Relaxed structures from a DFT study of these cases:
- methoxo(methyl)bis(methylcyclopentadienyl)hafnium adsorbed on a full inhibitor layer of trimethoxy(propyl)silane (bound by Si(nPr)(OMe)3 + H* → SiC5H13O2* + CH4O; 2.5 per nm²) on amorphous HfO2 with 6.7 OH per nm²
- the reaction [C5H13O2Si]* + Hf(MeCp)2Me(OMe) → Me* + [C5H13O2Si]Hf(MeCp)2(OMe)* (Hf(MeCp)2Me(OMe) = methoxo(methyl)bis(methylcyclopentadienyl)hafnium) at a full inhibitor layer of trimethoxy(propyl)silane (bound by Si(nPr)(OMe)3 + H* → SiC5H13O2* + CH4O; 2.5 per nm²) on amorphous HfO2 with 6.7 OH per nm²
- the reaction O-H* + Hf(MeCp)2Me(OMe) → O-Hf(MeCp)2Me* + MeOH (Hf(MeCp)2Me(OMe) = methoxo(methyl)bis(methylcyclopentadienyl)hafnium) at a full inhibitor layer of trimethoxy(propyl)silane (bound by Si(nPr)(OMe)3 + H* → SiC5H13O2* + CH4O; 2.5 per nm²) on amorphous HfO2 with 6.7 OH per nm²
- the reaction O-H* + Hf(MeCp)2Me(OMe) → O-Hf(MeCp)2(OMe)* + CH4 (Hf(MeCp)2Me(OMe) = methoxo(methyl)bis(methylcyclopentadienyl)hafnium) at a full inhibitor layer of trimethoxy(propyl)silane (bound by Si(nPr)(OMe)3 + H* → SiC5H13O2* + CH4O; 2.5 per nm²) on amorphous HfO2 with 6.7 OH per nm²
- methoxo(methyl)bis(methylcyclopentadienyl)hafnium adsorbed on a full inhibitor layer of trimethoxy(propyl)silane (bound by Si(nPr)(OMe)3 + H* → SiC5H13O2* + CH4O; 2.5 per nm²), less one molecule per cell, on amorphous HfO2 with 6.7 OH per nm²
- the reaction O-H* + Hf(MeCp)2Me(OMe) → O-Hf(MeCp)2Me* + MeOH (Hf(MeCp)2Me(OMe) = methoxo(methyl)bis(methylcyclopentadienyl)hafnium) at a full inhibitor layer of trimethoxy(propyl)silane (bound by Si(nPr)(OMe)3 + H* → SiC5H13O2* + CH4O; 2.5 per nm²), less one molecule per cell, on amorphous HfO2 with 6.7 OH per nm²
- the reaction O-H* + Hf(MeCp)2Me(OMe) → O-Hf(MeCp)2(OMe)* + CH4 (Hf(MeCp)2Me(OMe) = methoxo(methyl)bis(methylcyclopentadienyl)hafnium) at a full inhibitor layer of trimethoxy(propyl)silane (bound by Si(nPr)(OMe)3 + H* → SiC5H13O2* + CH4O; 2.5 per nm²), less one molecule per cell, on amorphous HfO2 with 6.7 OH per nm²
- the reaction O-[C5H13O2Si]* + Hf(MeCp)2Me(OMe) → O-Hf(MeCp)2(OMe)* + [C5H13O2Si]Me* (Hf(MeCp)2Me(OMe) = methoxo(methyl)bis(methylcyclopentadienyl)hafnium) at a full inhibitor layer of trimethoxy(propyl)silane (bound by Si(nPr)(OMe)3 + H* → SiC5H13O2* + CH4O; 2.5 per nm²), less one molecule per cell, on amorphous HfO2 with 6.7 OH per nm²

They can include metastable forms and reference structures, such as a clean host or a free molecule. Learned potentials proposed many of the starting structures, and made any amorphous part.

A slab (C10H38Hf28O67Si2), relaxed in r2SCAN+rVV10 with the first 49 atoms held:
145
Lattice="11.0452 0 0 -0.3012 10.8186 0 0 0 30" pbc="T T F"
H 3.936 6.808 6
O 4.147 7.473 6.655
H 0.503 1.544 7.021
H 2.618 3.776 7.005
O 1.034 0.885 7.479
O 1.971 3.436 7.627
H 6.892 8.544 7.691
O 1.544 9.102 7.87
O 9.528 8.735 8.066
Hf 3.057 7.979 8.209
H 4.377 10.627 8.22
O 2.018 6.307 8.3
O 4.565 9.685 8.312
O 6.901 8.257 8.61
Hf -0.088 9.996 8.559
O 10.165 4.413 8.75
Hf 2.333 1.742 8.914
O 4.261 1.958 8.916
Hf 1.026 4.792 8.981
H 6.879 6.044 8.958
O 9.872 0.572 9.287
O 6.962 5.309 9.578
O 7.571 2.533 9.751
Hf 8.725 8.243 9.782
O 1.72 0.124 9.932
Hf 5.617 9.168 10.042
O 1.548 3.061 10.13
Hf 8.717 4.309 10.109
O 3.958 7.954 10.117
Hf 5.618 2.347 10.356
O 9.403 6.454 10.389
O 10.53 9.066 10.431
O 5.564 0.263 10.567
Hf 8.797 1.012 10.78
O 7.66 9.826 10.836
O 0.983 5.385 10.872
O 5.046 4.194 10.951
O 6.887 7.56 10.973
O 9.74 2.813 11.216
Hf 6.206 5.764 11.69
O 1.466 8.172 11.661
Hf 0.733 10.249 11.7
Hf -0.152 6.857 11.828
Hf 0.517 3.438 11.92
O 7.726 4.499 11.956
O 4.279 2.079 12.061
O 6.846 1.814 12.203
Hf 3.387 7.977 12.179
O 5.192 9.052 12.168
O 9.974 0.178 12.261
O 1 1.494 12.351
O 4.182 6.124 12.352
Hf 5.174 0.303 12.629
O 10.289 5.043 12.596
O 2.79 10.182 12.552
Hf 4.033 3.951 12.806
O 9.409 8.119 12.772
Hf 7.383 8.689 12.754
O 2.071 3.972 13.157
O 6.799 6.878 13.497
O 6.694 10.462 13.493
Hf 7.499 3.164 13.595
O 5.802 4.303 13.581
O 0.454 9.926 13.732
O 0.371 6.898 13.911
Hf 10.791 1.08 13.992
O -0.064 3.168 14.226
O 2.994 8.121 14.245
O 8.86 1.741 14.256
O 4.44 0.138 14.521
Hf 10.211 5.169 14.577
Hf 10.138 8.623 14.724
Hf 2.258 10.091 14.734
O 8.29 4.688 14.831
H 5.754 4.95 14.835
O 7.972 8.801 14.838
O 3.887 2.824 14.949
Hf 7.906 0.155 15.142
O 1.57 1.25 15.093
O 6.558 1.915 15.061
Hf 1.865 3.351 15.137
O 3.179 5.233 15.096
Hf 1.882 6.836 15.375
O 9.633 10.552 15.404
Hf 7.394 6.75 15.462
O 9.457 6.88 15.603
O 0.745 5.071 15.813
O 5.81 5.404 15.763
O 0.977 8.643 15.873
Hf 4.907 1.431 15.99
O 6.303 7.981 16.659
O 3.063 10.679 16.711
O 6.19 10.778 16.673
Hf 4.175 4.891 16.823
H 6.054 9.813 16.846
H 0.469 0.855 17.231
O 2.481 3.571 17.211
O 2.967 6.645 17.185
H 5.643 7.563 17.225
O 5.072 3.018 17.433
H 9.892 5.794 17.533
H 9.15 4.17 17.552
H 2.743 2.804 17.736
O 7.833 5.775 17.697
H 3.203 7.392 17.758
C 9.115 5.177 17.975
H 5.743 3.082 18.133
H 0.499 9.405 18.249
H 9.241 10.431 18.177
C 0.359 0.702 18.308
H 9.325 1.361 18.282
Si 2.694 10.403 18.255
O 5.218 5.768 18.375
C 9.929 0.523 18.643
O 3.455 9.002 18.727
C 0.902 10.309 18.723
H 0.74 1.609 18.793
Si 6.699 5.561 18.926
O 3.701 0.907 18.952
H 9.289 5.118 19.053
H 7.749 8.384 19.07
O 6.82 3.976 19.402
H 6.053 8.402 19.445
H 9.771 0.435 19.722
H 0.821 10.154 19.808
C 7.037 8.2 19.88
H 3.871 7.503 20.048
C 3.233 8.387 19.995
H 8.584 3.112 20.072
H 2.191 8.075 20.104
C 3.925 1.172 20.319
C 7.123 6.727 20.31
H 4.235 2.214 20.417
C 7.594 3.399 20.437
H 4.721 0.533 20.716
H 8.125 6.521 20.707
H 7.211 10.207 20.684
H 7.083 2.5 20.788
H 3.492 9.061 20.817
H 3.018 1.021 20.914
C 7.292 9.171 21.024
H 6.429 6.54 21.141
H 7.71 4.085 21.28
H 8.293 9.035 21.442
H 6.572 9.023 21.834

A slab (C10H38Hf28O67Si2), relaxed in r2SCAN+rVV10 with the first 49 atoms held:
145
Lattice="11.0452 0 0 -0.3012 10.8186 0 0 0 30" pbc="T T F"
H 3.936 6.808 6
O 4.147 7.473 6.655
H 0.503 1.544 7.021
H 2.618 3.776 7.005
O 1.034 0.885 7.479
O 1.971 3.436 7.627
H 6.892 8.544 7.691
O 1.544 9.102 7.87
O 9.528 8.735 8.066
Hf 3.057 7.979 8.209
H 4.377 10.627 8.22
O 2.018 6.307 8.3
O 4.565 9.685 8.312
O 6.901 8.257 8.61
Hf -0.088 9.996 8.559
O 10.165 4.413 8.75
Hf 2.333 1.742 8.914
O 4.261 1.958 8.916
Hf 1.026 4.792 8.981
H 6.879 6.044 8.958
O 9.872 0.572 9.287
O 6.962 5.309 9.578
O 7.571 2.533 9.751
Hf 8.725 8.243 9.782
O 1.72 0.124 9.932
Hf 5.617 9.168 10.042
O 1.548 3.061 10.13
Hf 8.717 4.309 10.109
O 3.958 7.954 10.117
Hf 5.618 2.347 10.356
O 9.403 6.454 10.389
O 10.53 9.066 10.431
O 5.564 0.263 10.567
Hf 8.797 1.012 10.78
O 7.66 9.826 10.836
O 0.983 5.385 10.872
O 5.046 4.194 10.951
O 6.887 7.56 10.973
O 9.74 2.813 11.216
Hf 6.206 5.764 11.69
O 1.466 8.172 11.661
Hf 0.733 10.249 11.7
Hf -0.152 6.857 11.828
Hf 0.517 3.438 11.92
O 7.726 4.499 11.956
O 4.279 2.079 12.061
O 6.846 1.814 12.203
Hf 3.387 7.977 12.179
O 5.192 9.052 12.168
O 9.971 0.18 12.262
O 1 1.494 12.352
O 4.183 6.125 12.354
Hf 5.173 0.302 12.63
O 10.288 5.042 12.596
O 2.79 10.182 12.551
Hf 4.033 3.949 12.808
O 9.41 8.117 12.772
Hf 7.384 8.69 12.752
O 2.07 3.978 13.158
O 6.801 6.879 13.496
O 6.694 10.463 13.492
Hf 7.497 3.164 13.595
O 5.803 4.305 13.582
O 0.452 9.926 13.73
O 0.371 6.898 13.912
Hf 10.79 1.082 13.993
O -0.064 3.169 14.227
O 2.991 8.12 14.244
O 8.859 1.743 14.264
O 4.443 0.135 14.52
Hf 10.212 5.168 14.577
Hf 10.139 8.624 14.725
Hf 2.257 10.09 14.731
O 8.29 4.691 14.83
H 5.751 4.957 14.836
O 7.972 8.803 14.835
O 3.886 2.818 14.93
Hf 7.904 0.155 15.141
O 1.567 1.251 15.093
O 6.553 1.913 15.057
Hf 1.867 3.353 15.137
O 3.179 5.231 15.106
Hf 1.881 6.837 15.378
O 9.633 10.552 15.403
Hf 7.398 6.75 15.46
O 9.46 6.88 15.606
O 0.746 5.07 15.814
O 5.808 5.412 15.762
O 0.975 8.644 15.872
Hf 4.9 1.435 15.986
O 6.324 7.978 16.676
O 3.058 10.668 16.698
O 6.19 10.784 16.678
Hf 4.181 4.9 16.831
H 6.057 9.821 16.857
H 0.481 0.762 17.205
O 2.496 3.568 17.209
O 2.97 6.652 17.189
H 5.674 7.558 17.251
O 5.091 3.03 17.422
H 9.129 4.133 17.531
H 9.888 5.75 17.523
O 7.832 5.75 17.704
H 2.741 2.81 17.755
H 3.211 7.397 17.763
C 9.109 5.136 17.965
H 5.764 3.097 18.12
H 9.256 10.403 18.214
C 0.393 0.657 18.289
H 9.369 1.337 18.293
H 0.549 9.361 18.309
Si 2.733 10.4 18.251
O 5.225 5.772 18.385
C 9.969 0.495 18.657
H 0.781 1.585 18.727
O 3.53 9.022 18.726
C 0.948 10.286 18.743
O 3.726 0.928 18.917
Si 6.704 5.561 18.939
H 9.293 5.063 19.041
H 7.827 8.368 19.075
O 6.803 3.98 19.437
H 6.126 8.433 19.415
H 9.832 0.43 19.741
H 0.883 10.177 19.835
C 7.094 8.208 19.871
H 8.52 2.945 19.958
H 3.922 7.482 20.009
C 3.35 8.411 20.004
C 4.289 1.098 20.199
H 2.296 8.179 20.186
H 5.138 0.422 20.348
H 4.645 2.128 20.277
C 7.136 6.737 20.312
C 7.64 3.398 20.42
H 8.127 6.513 20.727
H 7.322 10.213 20.668
H 3.717 9.058 20.805
H 7.079 2.616 20.937
H 3.551 0.925 20.99
C 7.352 9.178 21.016
H 6.425 6.573 21.133
H 7.966 4.136 21.159
H 8.334 9.007 21.466
H 6.604 9.063 21.805

A slab (C23H54Hf29O67Si2), relaxed in r2SCAN+rVV10 with the first 49 atoms held:
175
Lattice="11.0452 0 0 -0.3012 10.8186 0 0 0 32.5" pbc="T T F"
H 3.936 6.808 6
O 4.147 7.473 6.655
H 0.503 1.544 7.021
H 2.618 3.776 7.005
O 1.034 0.885 7.479
O 1.971 3.436 7.627
H 6.892 8.544 7.691
O 1.544 9.102 7.869
O 9.528 8.735 8.066
Hf 3.057 7.979 8.209
H 4.377 10.627 8.22
O 2.018 6.307 8.3
O 4.565 9.685 8.312
O 6.901 8.257 8.61
Hf -0.088 9.996 8.559
O 10.165 4.413 8.75
Hf 2.333 1.742 8.914
O 4.261 1.958 8.916
Hf 1.026 4.792 8.981
H 6.879 6.044 8.958
O 9.872 0.572 9.287
O 6.962 5.309 9.578
O 7.571 2.533 9.751
Hf 8.725 8.243 9.782
O 1.72 0.124 9.932
Hf 5.617 9.168 10.042
O 1.548 3.061 10.13
Hf 8.717 4.309 10.109
O 3.958 7.954 10.117
Hf 5.618 2.347 10.356
O 9.403 6.454 10.389
O 10.53 9.066 10.431
O 5.564 0.263 10.567
Hf 8.797 1.012 10.78
O 7.66 9.826 10.836
O 0.983 5.385 10.872
O 5.046 4.194 10.951
O 6.887 7.56 10.973
O 9.74 2.813 11.216
Hf 6.206 5.764 11.69
O 1.466 8.172 11.661
Hf 0.733 10.249 11.7
Hf -0.152 6.857 11.828
Hf 0.517 3.438 11.92
O 7.726 4.499 11.956
O 4.279 2.079 12.061
O 6.846 1.814 12.203
Hf 3.387 7.977 12.179
O 5.192 9.052 12.168
O 9.93 0.139 12.277
O 0.954 1.445 12.315
O 4.179 6.119 12.323
O 10.287 5.022 12.581
O 2.827 10.159 12.583
Hf 5.152 0.324 12.662
Hf 4.012 4.051 12.709
O 9.423 8.085 12.769
Hf 7.387 8.684 12.753
O 2.12 3.68 13.129
O 6.778 6.853 13.482
O 6.656 10.44 13.51
O 5.71 4.16 13.642
Hf 7.455 3.116 13.655
O 0.471 9.892 13.723
O 0.423 6.804 13.9
Hf 10.772 1.043 13.985
O -0.085 3.137 14.187
O 8.845 1.719 14.276
O 3.086 8.087 14.259
O 4.319 0.485 14.533
Hf 10.231 5.139 14.566
Hf 10.2 8.566 14.724
Hf 2.283 10.093 14.717
O 8.29 4.675 14.806
O 7.982 8.765 14.816
O 3.28 4.925 14.91
H 5.696 4.956 14.886
O 1.553 1.199 15.048
Hf 7.908 0.117 15.137
O 6.536 1.875 15.15
Hf 1.863 3.307 15.093
Hf 2.045 6.737 15.431
Hf 7.397 6.74 15.448
O 9.646 10.502 15.405
O 9.469 6.835 15.561
O 0.802 4.936 15.823
O 5.791 5.431 15.777
O 1.006 8.511 15.824
Hf 4.972 1.321 16.299
O 3.468 2.792 16.286
O 6.281 7.993 16.619
O 6.203 10.578 16.604
H 6.128 9.562 16.707
O 3.101 10.474 16.655
Hf 4.235 4.756 16.92
O 2.952 6.276 17.115
H 5.603 7.599 17.186
H 0.124 3.311 17.434
O 5.547 2.99 17.503
H 0.308 10.413 17.568
H 10.011 5.505 17.675
O 7.997 6.009 17.754
H 1.684 2.573 17.85
H 6.403 3.19 17.903
H 9.678 7.211 17.997
C 0.66 2.744 18.2
C 9.351 6.192 18.202
Si 3.238 10.179 18.223
H 0.176 1.774 18.299
O 5.435 5.686 18.342
H 0.552 8.858 18.283
O 4.676 0.581 18.518
C 0.428 9.916 18.535
O 3.978 8.781 18.555
H 1.106 5.585 18.846
H 9.326 9.814 18.794
H 9.099 3.401 18.897
H 6.252 10.599 18.886
H 4.317 3.299 19.004
Si 6.883 5.595 18.951
O 3.517 3.848 19.103
C 1.692 10.45 19.221
H 9.431 6.001 19.273
C 5.817 0.417 19.372
H 1.885 0.709 19.382
O 7.182 4.018 19.392
H 7.978 8.361 19.431
C 10.212 10.101 19.366
H 6.24 1.407 19.542
C 0.632 3.509 19.483
H 4.073 6.959 19.46
C 0.81 4.908 19.638
H 2.489 7.737 19.568
C 3.568 7.91 19.603
H 6.25 8.443 19.619
H 10.377 0.325 19.667
C 8.443 3.492 19.766
C 7.169 8.161 20.139
H 8.294 2.496 20.193
H 1.806 10.005 20.218
H 10.235 9.497 20.278
H 5.22 10.796 20.325
H 8.939 4.114 20.516
C 7.133 6.665 20.451
H 3.675 1.052 20.552
H 3.838 8.336 20.575
C 0.36 2.976 20.765
H 0.165 1.936 20.977
Hf 2.678 3.884 20.951
C 0.574 5.238 20.995
H 8.034 6.374 21.006
H 5.638 2.834 21.082
H 6.291 6.449 21.12
H 7.459 10.081 21.134
C 3.719 1.717 21.394
H 0.618 6.226 21.423
H 2.752 6.711 21.438
C 7.355 9.022 21.382
C 4.747 2.657 21.669
C 0.315 4.044 21.701
C 3.239 5.851 21.888
H 4.317 6.034 21.87
H 8.252 8.723 21.931
H 6.504 8.916 22.062
C 2.733 1.849 22.394
H 1.827 1.269 22.469
C 4.406 3.356 22.847
H 0.114 3.956 22.758
H 5.988 4.803 22.913
H 2.936 5.842 22.942
C 3.142 2.878 23.272
C 5.291 4.3 23.585
H 2.6 3.228 24.138
H 4.726 5.06 24.124
H 5.883 3.744 24.317

A slab (C10H38Hf28O67Si2), relaxed in r2SCAN+rVV10 with the first 49 atoms held:
145
Lattice="11.0452 0 0 -0.3012 10.8186 0 0 0 30" pbc="T T F"
H 3.936 6.808 6
O 4.147 7.473 6.655
H 0.503 1.544 7.021
H 2.618 3.776 7.005
O 1.034 0.885 7.479
O 1.971 3.436 7.627
H 6.892 8.544 7.691
O 1.544 9.102 7.87
O 9.528 8.735 8.066
Hf 3.057 7.979 8.209
H 4.377 10.627 8.22
O 2.018 6.307 8.3
O 4.565 9.685 8.312
O 6.901 8.257 8.61
Hf -0.088 9.996 8.559
O 10.165 4.413 8.75
Hf 2.333 1.742 8.914
O 4.261 1.958 8.916
Hf 1.026 4.792 8.981
H 6.879 6.044 8.958
O 9.872 0.572 9.287
O 6.962 5.309 9.578
O 7.571 2.533 9.751
Hf 8.725 8.243 9.782
O 1.72 0.124 9.932
Hf 5.617 9.168 10.042
O 1.548 3.061 10.13
Hf 8.717 4.309 10.109
O 3.958 7.954 10.117
Hf 5.618 2.347 10.356
O 9.403 6.454 10.389
O 10.53 9.066 10.431
O 5.564 0.263 10.567
Hf 8.797 1.012 10.78
O 7.66 9.826 10.836
O 0.983 5.385 10.872
O 5.046 4.194 10.951
O 6.887 7.56 10.973
O 9.74 2.813 11.216
Hf 6.206 5.764 11.69
O 1.466 8.172 11.661
Hf 0.733 10.249 11.7
Hf -0.152 6.857 11.828
Hf 0.517 3.438 11.92
O 7.726 4.499 11.956
O 4.279 2.079 12.061
O 6.846 1.814 12.203
Hf 3.387 7.977 12.179
O 5.192 9.052 12.168
O 9.971 0.183 12.264
O 1.002 1.5 12.357
O 4.188 6.13 12.362
O 2.782 10.181 12.548
Hf 5.172 0.303 12.626
O 10.289 5.048 12.608
Hf 7.388 8.702 12.739
Hf 4.036 3.937 12.826
O 9.412 8.12 12.768
O 2.066 4.021 13.166
O 6.81 6.877 13.471
O 6.704 10.471 13.476
Hf 7.493 3.176 13.593
O 5.802 4.325 13.609
O 0.453 9.925 13.732
O 0.378 6.898 13.925
Hf 10.791 1.086 14.001
O -0.058 3.172 14.234
O 2.991 8.106 14.248
O 8.861 1.761 14.274
O 4.45 0.072 14.515
Hf 10.205 5.177 14.593
Hf 10.14 8.618 14.715
Hf 2.251 10.079 14.738
O 3.86 2.774 14.814
O 8.276 4.704 14.827
O 7.983 8.811 14.833
H 5.777 4.92 14.931
O 6.542 1.92 15.034
Hf 7.896 0.171 15.129
O 1.553 1.247 15.103
Hf 1.871 3.349 15.133
O 3.212 5.221 15.187
Hf 1.894 6.821 15.394
Hf 7.345 6.796 15.416
O 9.629 10.551 15.4
O 9.43 6.883 15.594
O 0.749 5.069 15.828
Hf 4.867 1.434 15.936
O 5.848 5.376 15.858
O 0.987 8.63 15.873
O 5.957 8.095 16.231
H 5.094 7.726 16.448
H 5.938 9.78 16.614
O 6.147 10.758 16.618
O 3.025 10.753 16.713
Hf 4.191 4.868 16.929
H 8.867 3.098 17.161
O 2.559 3.495 17.198
O 3.034 6.688 17.223
H 0.121 1.057 17.348
O 5.131 2.982 17.372
H 6.046 3.153 17.681
H 9.303 4.74 17.667
H 9.097 8.062 17.679
H 2.727 2.731 17.777
O 7.693 6.576 17.806
H 0.338 9.483 17.901
C 8.811 3.816 17.982
H 3.03 7.31 17.963
H 9.005 10.379 17.993
Si 2.478 10.557 18.227
O 7.435 4.043 18.289
C 8.251 7.798 18.314
H 7.5 8.59 18.283
C 0.051 0.692 18.377
O 5.267 5.564 18.532
C 0.673 10.299 18.548
H 8.969 1.175 18.614
C 9.651 0.325 18.691
Si 6.843 5.506 18.785
H 5.052 8.351 18.824
O 3.276 1.176 18.897
H 9.33 3.414 18.856
H 5.133 10.123 18.862
H 0.378 1.515 19.024
O 3.212 9.28 18.97
H 8.616 7.661 19.332
C 4.61 9.25 19.261
H 0.599 9.926 19.58
H 9.258 10.735 19.703
C 3.247 1.452 20.288
H 4.743 9.214 20.345
H 3.612 2.469 20.439
C 7.271 5.763 20.574
H 2.231 1.376 20.688
H 8.359 5.841 20.7
H 3.894 0.761 20.836
H 6.843 7.871 20.845
H 6.995 4.817 21.059
H 5.484 6.816 21.143
C 6.563 6.913 21.296
C 6.874 6.949 22.787
H 7.947 7.071 22.96
H 6.568 6.017 23.268
H 6.358 7.77 23.289

A slab (C24H58Hf29O68Si2), relaxed in r2SCAN+rVV10 with the first 49 atoms held:
181
Lattice="11.0452 0 0 -0.3012 10.8186 0 0 0 32.5" pbc="T T F"
H 3.936 6.808 6
O 4.147 7.473 6.655
H 0.503 1.544 7.021
H 2.618 3.776 7.005
O 1.034 0.885 7.479
O 1.971 3.436 7.627
H 6.892 8.544 7.691
O 1.544 9.102 7.869
O 9.528 8.735 8.066
Hf 3.057 7.979 8.209
H 4.377 10.627 8.22
O 2.018 6.307 8.3
O 4.565 9.685 8.312
O 6.901 8.257 8.61
Hf -0.088 9.996 8.559
O 10.165 4.413 8.75
Hf 2.333 1.742 8.914
O 4.261 1.958 8.916
Hf 1.026 4.792 8.981
H 6.879 6.044 8.958
O 9.872 0.572 9.287
O 6.962 5.309 9.578
O 7.571 2.533 9.751
Hf 8.725 8.243 9.782
O 1.72 0.124 9.932
Hf 5.617 9.168 10.042
O 1.548 3.061 10.13
Hf 8.717 4.309 10.109
O 3.958 7.954 10.117
Hf 5.618 2.347 10.356
O 9.403 6.454 10.389
O 10.53 9.066 10.431
O 5.564 0.263 10.567
Hf 8.797 1.012 10.78
O 7.66 9.826 10.836
O 0.983 5.385 10.872
O 5.046 4.194 10.951
O 6.887 7.56 10.973
O 9.74 2.813 11.216
Hf 6.206 5.764 11.69
O 1.466 8.172 11.661
Hf 0.733 10.249 11.7
Hf -0.152 6.857 11.828
Hf 0.517 3.438 11.92
O 7.726 4.499 11.956
O 4.279 2.079 12.061
O 6.846 1.814 12.203
Hf 3.387 7.977 12.179
O 5.192 9.052 12.168
O 9.947 0.154 12.268
O 0.965 1.47 12.318
O 4.168 6.108 12.336
O 10.296 5.024 12.591
O 2.825 10.172 12.576
Hf 5.155 0.314 12.667
Hf 4.012 4.017 12.686
O 9.413 8.084 12.763
Hf 7.385 8.687 12.756
O 2.11 3.789 13.198
O 6.767 6.848 13.466
O 6.657 10.444 13.517
Hf 7.425 3.113 13.669
O 5.663 4.138 13.676
O 0.458 9.884 13.715
O 0.422 6.821 13.895
Hf 10.773 1.052 13.986
O -0.083 3.141 14.235
O 3.043 8.08 14.224
O 8.837 1.723 14.273
O 4.348 0.447 14.549
Hf 10.203 5.142 14.579
Hf 10.182 8.568 14.726
Hf 2.27 10.134 14.715
O 8.262 4.674 14.785
O 7.989 8.778 14.818
O 1.581 1.182 15.002
H 5.673 4.91 15.057
Hf 7.903 0.124 15.154
O 6.54 1.878 15.179
Hf 1.849 3.346 15.172
O 3.198 4.971 15.19
Hf 7.336 6.73 15.429
Hf 2.001 6.776 15.372
O 9.646 10.517 15.412
O 9.438 6.828 15.539
O 0.981 8.517 15.84
O 0.754 5.011 15.86
O 5.826 5.384 15.919
Hf 4.973 1.308 16.326
O 3.48 2.716 16.252
O 6.041 8.047 16.336
H 5.254 7.631 16.707
H 6.07 9.569 16.654
O 3.088 10.397 16.658
O 6.232 10.586 16.665
H 8.262 3.298 16.895
O 3.197 6.662 17.049
H 10.859 1.636 17.243
Hf 4.195 4.644 17.167
H 0.426 3.319 17.262
H 8.693 8.339 17.283
H 1.555 1.925 17.48
H 0.229 10.463 17.546
O 5.498 2.967 17.554
C 0.554 2.311 17.665
H 9.421 4.363 17.719
H 3.371 7.337 17.73
O 7.883 6.497 17.756
C 8.662 3.592 17.87
H 6.336 3.234 17.974
H 0.41 5.373 18.123
C 8.45 7.752 18.166
Si 3.171 10.155 18.236
H 0.289 8.899 18.275
H 9.119 2.728 18.354
O 4.569 0.581 18.525
O 5.461 5.583 18.521
C 0.296 9.963 18.513
O 3.913 8.733 18.566
H 0.415 2.412 18.738
O 7.618 4.059 18.714
O 2.967 4.389 18.738
H 9.364 7.579 18.733
H 7.729 8.322 18.752
H 9.196 10.176 18.804
Si 7.003 5.595 18.88
H 6.425 0.004 19.234
C 0.361 5.634 19.17
H 1.584 7.49 19.23
C 1.607 10.361 19.207
C 10.125 10.311 19.364
H 1.844 0.6 19.461
C 5.597 0.655 19.518
H 5.937 1.686 19.554
H 10.455 0.535 19.692
C 0.987 6.759 19.755
C 4.525 8.407 19.818
H 5.574 8.711 19.798
H 3.374 1.946 19.906
H 4.453 7.333 19.962
H 10.248 3.971 20.103
C 10.813 4.885 20.209
H 1.704 9.841 20.168
H 10.072 9.685 20.261
H 5.2 0.372 20.494
Hf 2.275 4.707 20.534
H 4.02 8.917 20.645
H 5.593 3.602 20.726
C 7.272 6.064 20.679
H 0.814 1.938 20.786
C 3.015 2.349 20.838
H 9.053 7.289 20.851
H 7.564 8.212 20.876
H 7.742 5.17 21.108
H 6.252 6.073 21.081
C 0.737 6.745 21.152
C 8.026 7.282 21.223
C 1.661 2.407 21.262
O 3.569 5.969 21.326
C 0.005 5.576 21.43
C 5.285 3.249 21.713
C 3.807 3.04 21.779
H 5.826 2.322 21.92
H 2.103 8.204 21.933
C 1.106 7.808 22.129
H 0.402 8.644 22.067
H 5.612 3.984 22.446
H 10.7 5.28 22.408
H 4.569 7.434 22.354
C 1.624 3.114 22.487
C 4.082 6.461 22.517
C 8.053 7.287 22.747
C 2.935 3.507 22.798
H 4.84 5.791 22.945
H 0.743 3.314 23.076
H 8.527 6.379 23.127
H 8.609 8.144 23.136
H 7.042 7.326 23.158
H 1.081 7.437 23.155
H 3.307 6.607 23.279
H 3.236 4.088 23.657
